Relaxed crystal structures

Sr3Lu2O5Cl2 (I4/mmm), relaxed in r2SCAN:
{"group": "I4/mmm", "cell": {"a": 4.265, "c": 23.862}, "sites": [["Sr", "2a", 0, 0, 0], ["Sr", "4e", 0, 0, 0.1609], ["Lu", "4e", 0, 0, 0.413], ["O", "2b", 0, 0, 0.5], ["O", "8g", 0, 0.5, 0.0992], ["Cl", "4e", 0, 0, 0.2922]]}

LuOCl (P213), relaxed in r2SCAN:
{"group": "P2_13", "cell": {"a": 5.898}, "sites": [["Lu", "4a", 0.076, 0.076, 0.076], ["Cl", "4a", 0.341, 0.341, 0.341], ["O", "4a", 0.6489, 0.6489, 0.6489]]}

LuOCl (C2/m), relaxed in r2SCAN:
{"group": "C2/m", "cell": {"a": 12.562, "b": 3.67, "c": 10.19, "beta": 93.39}, "sites": [["Lu", "4i", 0.364, 0, 0.0423], ["Lu", "4i", 0.0815, 0, 0.2318], ["O", "4i", 0.1845, 0, 0.0667], ["O", "4i", 0.5322, 0, 0.1267], ["Cl", "4i", 0.8678, 0, 0.2462], ["Cl", "4i", 0.6313, 0, 0.4103]]}

LuOCl (C2/m), relaxed in r2SCAN:
{"group": "C2/m", "cell": {"a": 21.612, "b": 3.682, "c": 9.061, "beta": 99.42}, "sites": [["Lu", "4i", 0.257, 0, 0.8414], ["Lu", "4i", 0.3803, 0, 0.2384], ["Lu", "4i", 0.8192, 0, 0.5371], ["O", "4i", 0.289, 0, 0.0933], ["O", "4i", 0.8359, 0, 0.3058], ["O", "4i", 0.2761, 0, 0.6025], ["Cl", "4i", 0.8518, 0, 0.8436], ["Cl", "4i", 0.9589, 0, 0.1752], ["Cl", "4i", 0.4149, 0, 0.5373]]}

LuOCl (Amm2), relaxed in r2SCAN:
{"group": "Amm2", "cell": {"a": 3.721, "b": 3.842, "c": 15.956}, "sites": [["Lu", "2b", 0.5, 0, 0.0684], ["Lu", "2a", 0, 0, 0.4317], ["O", "2a", 0, 0, 0.9971], ["O", "2b", 0.5, 0, 0.5082], ["Cl", "2a", 0, 0, 0.1884], ["Cl", "2b", 0.5, 0, 0.8443]]}
